Relaxed structures: P2/c InTaO4(010) on Pbca HfO2(010)

1 cell of InTaO4(010) on 1 of HfO2(010), with [100] along [100]; the film is strained by +4.5% and +0.6% in the plane and −2.5% along its normal. The learned potential PET-MAD placed the film on the substrate, for up to three pairs of terminations. DFT then relaxed up to 6 Å on each side of the interface, with the rest of the substrate held and the rest of the film rigid, and the same atoms of each slab alone.

The interface (16 Hf, 8 In, 64 O and 8 Ta atoms), relaxed in r2SCAN+rVV10:
96
Lattice="5.037 0 0 0 5.2138 0 0 0 56" pbc="T T F"
O 2.057 3.417 7.27
O 4.573 4.408 7.273
Hf 3.691 2.945 8.278
Hf 1.172 4.876 8.277
O 2.486 1.197 9.086
O 5.004 1.41 9.086
O 0.038 3.901 9.699
O 2.557 3.921 9.698
Hf 3.79 0.232 10.534
Hf 1.271 2.375 10.534
O 0.634 0.657 11.476
O 3.152 1.951 11.478
O 0.655 3.249 12.292
O 3.173 4.573 12.292
Hf 3.807 2.79 13.233
Hf 1.288 5.031 13.233
O 5.025 1.242 14.147
O 2.506 1.365 14.147
O 2.531 3.849 14.616
O 0.012 3.972 14.616
Hf 3.749 0.183 15.53
Hf 1.23 2.424 15.53
O 1.856 0.645 16.464
O 4.375 1.962 16.464
O 1.856 3.252 17.283
O 4.375 4.569 17.283
Hf 3.749 2.79 18.217
Hf 1.23 5.031 18.217
O 2.531 1.242 19.131
O 0.012 1.365 19.131
O 5.025 3.849 19.6
O 2.506 3.972 19.6
Hf 3.807 0.183 20.514
Hf 1.288 2.424 20.514
O 3.182 1.967 21.446
O 0.665 0.646 21.452
O 0.661 3.262 22.273
O 3.175 4.573 22.268
Hf 3.809 2.801 23.194
Hf 1.28 5.028 23.213
O 0.006 1.27 24.084
O 2.54 1.345 24.103
O 2.524 3.823 24.596
O 5.03 3.986 24.626
Hf 3.711 0.212 25.527
Hf 1.232 2.395 25.462
O 1.849 0.618 26.37
O 4.509 1.845 26.459
O 4.201 4.559 27.447
O 1.804 3.002 27.468
In 0.57 0.958 28.085
Ta 3.076 3.633 28.671
O 2.023 0.022 29.235
O 4.141 2.044 29.184
O 2.01 2.651 30.276
O 4.202 4.666 30.255
Ta 3.11 1.05 30.756
In 0.589 3.671 31.506
O 1.81 0.261 31.897
O 4.414 1.853 31.879
O 1.799 2.884 33.201
O 4.416 4.454 33.203
In 0.589 1.062 33.544
Ta 3.107 3.67 34.339
O 2.057 0.099 34.759
O 4.157 2.027 34.757
O 2.054 2.702 35.93
O 4.159 4.636 35.932
Ta 3.106 1.063 36.352
In 0.588 3.669 37.147
O 1.8 0.276 37.491
O 4.417 1.848 37.49
O 1.799 2.884 38.835
O 4.416 4.454 38.837
In 0.589 1.062 39.178
Ta 3.107 3.67 39.973
O 2.057 0.099 40.393
O 4.157 2.027 40.391
O 2.054 2.702 41.565
O 4.159 4.636 41.566
Ta 3.106 1.063 41.986
In 0.588 3.669 42.781
O 1.8 0.276 43.125
O 4.417 1.848 43.124
O 1.8 2.88 44.449
O 4.418 4.458 44.453
In 0.59 1.063 44.82
Ta 3.108 3.668 45.566
O 2.057 0.079 46.011
O 4.161 2.05 46.008
O 2.034 2.655 47.171
O 4.176 4.682 47.176
Ta 3.1 1.059 47.681
In 0.584 3.662 48.2
O 1.885 0.069 48.728
O 4.315 2.048 48.73

The strained slab of P2/c InTaO4(010) alone (8 In, 32 O and 8 Ta atoms), relaxed in r2SCAN+rVV10:
48
Lattice="5.037 0 0 0 5.2138 0 0 0 34.56" pbc="T T F"
O 1.884 2.702 6.706
O 4.309 4.674 6.706
In 0.578 1.08 7.228
Ta 3.096 3.688 7.756
O 2.022 0.068 8.273
O 4.173 2.096 8.272
O 2.045 2.704 9.425
O 4.151 4.675 9.425
Ta 3.098 1.082 9.87
In 0.579 3.689 10.622
O 1.789 0.293 10.989
O 4.407 1.87 10.988
O 1.789 2.904 12.318
O 4.406 4.473 12.32
In 0.579 1.081 12.661
Ta 3.097 3.689 13.456
O 2.047 0.118 13.876
O 4.147 2.047 13.874
O 2.044 2.722 15.047
O 4.149 4.655 15.049
Ta 3.096 1.083 15.469
In 0.578 3.689 16.264
O 1.79 0.295 16.608
O 4.407 1.867 16.607
O 1.789 2.904 17.952
O 4.406 4.473 17.954
In 0.579 1.081 18.295
Ta 3.097 3.689 19.09
O 2.047 0.118 19.51
O 4.147 2.047 19.508
O 2.044 2.722 20.682
O 4.149 4.655 20.684
Ta 3.096 1.083 21.103
In 0.578 3.689 21.898
O 1.79 0.295 22.242
O 4.407 1.867 22.241
O 1.79 2.9 23.566
O 4.408 4.477 23.57
In 0.58 1.082 23.937
Ta 3.098 3.687 24.683
O 2.047 0.098 25.128
O 4.151 2.07 25.125
O 2.024 2.674 26.288
O 4.166 4.701 26.293
Ta 3.09 1.078 26.799
In 0.574 3.682 27.317
O 1.875 0.088 27.845
O 4.305 2.067 27.848
